Relaxed structures from a DFT study of SiC (P63mc); 4H polytype, in biaxial tension in (11-20)

They can include metastable forms, forms that only their symmetry keeps from distorting, and reference structures, such as a clean host or a free molecule. Many lattices were held, and may come from another functional.

The crystal (SiC), relaxed in r2SCAN with its biaxial tensile strain held at 0.8% and its other strains free:
{"group": "Cmc2_1", "cell": {"a": 3.07, "b": 5.371, "c": 10.154}, "sites": [["C", "4a", 0, 0, 0.3128], ["C", "4a", 0, 0.3317, 0.0622], ["Si", "4a", 0, 0.0008, 0.5], ["Si", "4a", 0, 0.3326, 0.25]]}

The crystal (SiC), relaxed in r2SCAN with its biaxial tensile strain held at 2% and its other strains free:
{"group": "Cmc2_1", "cell": {"a": 3.061, "b": 5.435, "c": 10.275}, "sites": [["C", "4a", 0, 0.0001, 0.3129], ["C", "4a", 0, 0.3297, 0.0623], ["Si", "4a", 0, 0.0018, 0.4999], ["Si", "4a", 0, 0.3317, 0.2499]]}

The crystal (SiC), relaxed in r2SCAN with its biaxial tensile strain held at 4% and its other strains free:
{"group": "Cmc2_1", "cell": {"a": 3.049, "b": 5.542, "c": 10.476}, "sites": [["C", "4a", 0, 0.0003, 0.313], ["C", "4a", 0, 0.3274, 0.0624], ["Si", "4a", 0, 0.0029, 0.4997], ["Si", "4a", 0, 0.3307, 0.2499]]}

The crystal (SiC), relaxed in r2SCAN with its biaxial tensile strain held at 6% and its other strains free:
{"group": "Cmc2_1", "cell": {"a": 3.041, "b": 5.648, "c": 10.678}, "sites": [["C", "4a", 0, 0.0005, 0.313], ["C", "4a", 0, 0.3262, 0.0623], ["Si", "4a", 0, 0.0037, 0.4997], ["Si", "4a", 0, 0.3305, 0.2499]]}

The crystal (SiC), relaxed in r2SCAN with its biaxial tensile strain held at 8% and its other strains free:
{"group": "Cmc2_1", "cell": {"a": 3.037, "b": 5.755, "c": 10.879}, "sites": [["C", "4a", 0, 0.001, 0.3129], ["C", "4a", 0, 0.326, 0.0621], ["Si", "4a", 0, 0.0043, 0.5], ["Si", "4a", 0, 0.3315, 0.2501]]}

The crystal (SiC), relaxed in r2SCAN with its biaxial tensile strain held at 10% and its other strains free:
{"group": "Cmc2_1", "cell": {"a": 3.034, "b": 5.861, "c": 11.081}, "sites": [["C", "4a", 0, 0.0003, 0.3126], ["C", "4a", 0, 0.3265, 0.0619], ["Si", "4a", 0, 0.0047, 0.5], ["Si", "4a", 0, 0.3317, 0.2504]]}

The crystal (SiC), relaxed in r2SCAN with its biaxial tensile strain held at 12% and its other strains free:
{"group": "Cmc2_1", "cell": {"a": 3.035, "b": 5.968, "c": 11.282}, "sites": [["C", "4a", 0, 0.0006, 0.8122], ["C", "4a", 0, 0.3285, 0.0614], ["Si", "4a", 0, 0.0053, 0.5005], ["Si", "4a", 0, 0.3336, 0.2509]]}

The crystal (SiC), relaxed in r2SCAN with its biaxial tensile strain held at 14% and its other strains free:
{"group": "Cmc2_1", "cell": {"a": 3.034, "b": 6.075, "c": 11.484}, "sites": [["C", "4a", 0, 0.0003, 0.3119], ["C", "4a", 0, 0.3312, 0.0608], ["Si", "4a", 0, 0.0057, 0.5009], ["Si", "4a", 0, 0.3376, 0.2514]]}

The crystal (SiC), relaxed in r2SCAN with its biaxial tensile strain held at 18% and its other strains free:
{"group": "Cmc2_1", "cell": {"a": 3.036, "b": 6.288, "c": 11.887}, "sites": [["C", "4a", 0, 0.0018, 0.3113], ["C", "4a", 0, 0.3397, 0.0595], ["Si", "4a", 0, 0.006, 0.5015], ["Si", "4a", 0, 0.3482, 0.2527]]}

The crystal (SiC), relaxed in r2SCAN with its biaxial tensile strain held at 20% and its other strains free:
{"group": "Cmc2_1", "cell": {"a": 3.038, "b": 6.394, "c": 12.088}, "sites": [["C", "4a", 0, 0.0017, 0.3113], ["C", "4a", 0, 0.3456, 0.0589], ["Si", "4a", 0, 0.0069, 0.5016], ["Si", "4a", 0, 0.3551, 0.2532]]}

The crystal (SiC), relaxed in r2SCAN with its biaxial tensile strain held at 16% and its other strains free:
{"group": "Cmc2_1", "cell": {"a": 3.034, "b": 6.181, "c": 11.685}, "sites": [["C", "4a", 0, 0.0012, 0.3119], ["C", "4a", 0, 0.3346, 0.0601], ["Si", "4a", 0, 0.0061, 0.5009], ["Si", "4a", 0, 0.3426, 0.2521]]}

The crystal (SiC), relaxed in PBEsol with its biaxial tensile strain held at 0.8% and its other strains free:
{"group": "Cmc2_1", "cell": {"a": 3.072, "b": 5.377, "c": 10.162}, "sites": [["C", "4a", 0, 0, 0.3128], ["C", "4a", 0, 0.3318, 0.0622], ["Si", "4a", 0, 0.0005, 0.5], ["Si", "4a", 0, 0.3324, 0.25]]}

The crystal (SiC), relaxed in PBEsol with its biaxial tensile strain held at 2% and its other strains free:
{"group": "Cmc2_1", "cell": {"a": 3.061, "b": 5.441, "c": 10.283}, "sites": [["C", "4a", 0, 0.0001, 0.313], ["C", "4a", 0, 0.3296, 0.0623], ["Si", "4a", 0, 0.0016, 0.4998], ["Si", "4a", 0, 0.3314, 0.2499]]}

The crystal (SiC), relaxed in PBEsol with its biaxial tensile strain held at 4% and its other strains free:
{"group": "Cmc2_1", "cell": {"a": 3.049, "b": 5.548, "c": 10.485}, "sites": [["C", "4a", 0, 0.0001, 0.3131], ["C", "4a", 0, 0.3273, 0.0625], ["Si", "4a", 0, 0.0026, 0.4997], ["Si", "4a", 0, 0.3301, 0.2498]]}

The crystal (SiC), relaxed in PBEsol with its biaxial tensile strain held at 6% and its other strains free:
{"group": "Cmc2_1", "cell": {"a": 3.039, "b": 5.654, "c": 10.687}, "sites": [["C", "4a", 0, 0.0001, 0.8131], ["C", "4a", 0, 0.3258, 0.0625], ["Si", "4a", 0, 0.0034, 0.4996], ["Si", "4a", 0, 0.3293, 0.2499]]}

The crystal (SiC), relaxed in PBEsol with its biaxial tensile strain held at 8% and its other strains free:
{"group": "Cmc2_1", "cell": {"a": 3.033, "b": 5.761, "c": 10.888}, "sites": [["C", "4a", 0, 0.0009, 0.687], ["C", "4a", 0, 0.3253, 0.9377], ["Si", "4a", 0, 0.0041, 0.5003], ["Si", "4a", 0, 0.3305, 0.75]]}

The crystal (SiC), relaxed in PBEsol with its biaxial tensile strain held at 10% and its other strains free:
{"group": "Cmc2_1", "cell": {"a": 3.03, "b": 5.868, "c": 11.09}, "sites": [["C", "4a", 0, 0.0016, 0.3128], ["C", "4a", 0, 0.3259, 0.062], ["Si", "4a", 0, 0.0045, 0.5], ["Si", "4a", 0, 0.3322, 0.2502]]}

The crystal (SiC), relaxed in PBEsol with its biaxial tensile strain held at 12% and its other strains free:
{"group": "Cmc2_1", "cell": {"a": 3.028, "b": 5.974, "c": 11.291}, "sites": [["C", "4a", 0, 0.0006, 0.3126], ["C", "4a", 0, 0.3271, 0.0616], ["Si", "4a", 0, 0.005, 0.5002], ["Si", "4a", 0, 0.333, 0.2506]]}

The crystal (SiC), relaxed in PBEsol with its biaxial tensile strain held at 14% and its other strains free:
{"group": "Cmc2_1", "cell": {"a": 3.028, "b": 6.081, "c": 11.493}, "sites": [["C", "4a", 0, 0.002, 0.3121], ["C", "4a", 0, 0.3293, 0.0611], ["Si", "4a", 0, 0.0054, 0.5006], ["Si", "4a", 0, 0.3371, 0.2512]]}

The crystal (SiC), relaxed in PBEsol with its biaxial tensile strain held at 18% and its other strains free:
{"group": "Cmc2_1", "cell": {"a": 3.031, "b": 6.294, "c": 11.896}, "sites": [["C", "4a", 0, 0.0028, 0.3114], ["C", "4a", 0, 0.3368, 0.0599], ["Si", "4a", 0, 0.0063, 0.5012], ["Si", "4a", 0, 0.3467, 0.2524]]}

The crystal (SiC), relaxed in PBEsol with its biaxial tensile strain held at 20% and its other strains free:
{"group": "Cmc2_1", "cell": {"a": 3.033, "b": 6.401, "c": 12.098}, "sites": [["C", "4a", 0, 0.0018, 0.3113], ["C", "4a", 0, 0.342, 0.0592], ["Si", "4a", 0, 0.007, 0.5015], ["Si", "4a", 0, 0.3515, 0.2529]]}

The crystal (SiC), relaxed in PBEsol with its biaxial tensile strain held at 16% and its other strains free:
{"group": "Cmc2_1", "cell": {"a": 3.028, "b": 6.188, "c": 11.695}, "sites": [["C", "4a", 0, 0.0014, 0.3121], ["C", "4a", 0, 0.3324, 0.0604], ["Si", "4a", 0, 0.0059, 0.5007], ["Si", "4a", 0, 0.3403, 0.2518]]}

The crystal (SiC), relaxed in RPBE with its biaxial tensile strain held at 0.8% and its other strains free:
{"group": "Cmc2_1", "cell": {"a": 3.1, "b": 5.425, "c": 10.254}, "sites": [["C", "4a", 0, 0, 0.3128], ["C", "4a", 0, 0.3317, 0.0622], ["Si", "4a", 0, 0.0008, 0.5], ["Si", "4a", 0, 0.3326, 0.25]]}

The crystal (SiC), relaxed in RPBE with its biaxial tensile strain held at 2% and its other strains free:
{"group": "Cmc2_1", "cell": {"a": 3.091, "b": 5.49, "c": 10.376}, "sites": [["C", "4a", 0, 0.1703, 0.5623], ["C", "4a", 0, 0.4998, 0.8129], ["Si", "4a", 0, 0.1683, 0.7499], ["Si", "4a", 0, 0.4983, 0.9999]]}

The crystal (SiC), relaxed in RPBE with its biaxial tensile strain held at 4% and its other strains free:
{"group": "Cmc2_1", "cell": {"a": 3.079, "b": 5.598, "c": 10.579}, "sites": [["C", "4a", 0, 0.1722, 0.5624], ["C", "4a", 0, 0.4996, 0.813], ["Si", "4a", 0, 0.1691, 0.7498], ["Si", "4a", 0, 0.4975, 0.9998]]}

The crystal (SiC), relaxed in RPBE with its biaxial tensile strain held at 6% and its other strains free:
{"group": "Cmc2_1", "cell": {"a": 3.071, "b": 5.705, "c": 10.783}, "sites": [["C", "4a", 0, 0.1737, 0.5624], ["C", "4a", 0, 0.4996, 0.813], ["Si", "4a", 0, 0.1695, 0.7499], ["Si", "4a", 0, 0.4964, 0.9997]]}

The crystal (SiC), relaxed in RPBE with its biaxial tensile strain held at 8% and its other strains free:
{"group": "Cmc2_1", "cell": {"a": 3.067, "b": 5.813, "c": 10.986}, "sites": [["C", "4a", 0, 0.0007, 0.3128], ["C", "4a", 0, 0.3263, 0.0622], ["Si", "4a", 0, 0.004, 0.4998], ["Si", "4a", 0, 0.3312, 0.2502]]}

The crystal (SiC), relaxed in RPBE with its biaxial tensile strain held at 10% and its other strains free:
{"group": "Cmc2_1", "cell": {"a": 3.066, "b": 5.921, "c": 11.19}, "sites": [["C", "4a", 0, 0.1719, 0.5618], ["C", "4a", 0, 0.4988, 0.8126], ["Si", "4a", 0, 0.1667, 0.7505], ["Si", "4a", 0, 0.4963, 0.0002]]}

The crystal (SiC), relaxed in RPBE with its biaxial tensile strain held at 12% and its other strains free:
{"group": "Cmc2_1", "cell": {"a": 3.064, "b": 6.028, "c": 11.393}, "sites": [["C", "4a", 0, 0.1714, 0.5614], ["C", "4a", 0, 0.4988, 0.8123], ["Si", "4a", 0, 0.1646, 0.7509], ["Si", "4a", 0, 0.4948, 0.0004]]}

The crystal (SiC), relaxed in RPBE with its biaxial tensile strain held at 14% and its other strains free:
{"group": "Cmc2_1", "cell": {"a": 3.064, "b": 6.136, "c": 11.597}, "sites": [["C", "4a", 0, 0.1681, 0.5609], ["C", "4a", 0, 0.4985, 0.812], ["Si", "4a", 0, 0.1613, 0.7514], ["Si", "4a", 0, 0.4952, 0.0008]]}

The crystal (SiC), relaxed in RPBE with its biaxial tensile strain held at 18% and its other strains free:
{"group": "Cmc2_1", "cell": {"a": 3.067, "b": 6.351, "c": 12.004}, "sites": [["C", "4a", 0, 0.1607, 0.5596], ["C", "4a", 0, 0.4977, 0.8114], ["Si", "4a", 0, 0.1509, 0.7525], ["Si", "4a", 0, 0.4931, 0.0015]]}

The crystal (SiC), relaxed in RPBE with its biaxial tensile strain held at 20% and its other strains free:
{"group": "Cmc2_1", "cell": {"a": 3.069, "b": 6.459, "c": 12.207}, "sites": [["C", "4a", 0, 0.0021, 0.3114], ["C", "4a", 0, 0.3467, 0.0591], ["Si", "4a", 0, 0.0065, 0.5015], ["Si", "4a", 0, 0.3565, 0.2531]]}

The crystal (SiC), relaxed in RPBE with its biaxial tensile strain held at 16% and its other strains free:
{"group": "Cmc2_1", "cell": {"a": 3.065, "b": 6.244, "c": 11.8}, "sites": [["C", "4a", 0, 0.0013, 0.3119], ["C", "4a", 0, 0.3353, 0.0601], ["Si", "4a", 0, 0.0058, 0.5009], ["Si", "4a", 0, 0.3429, 0.2521]]}
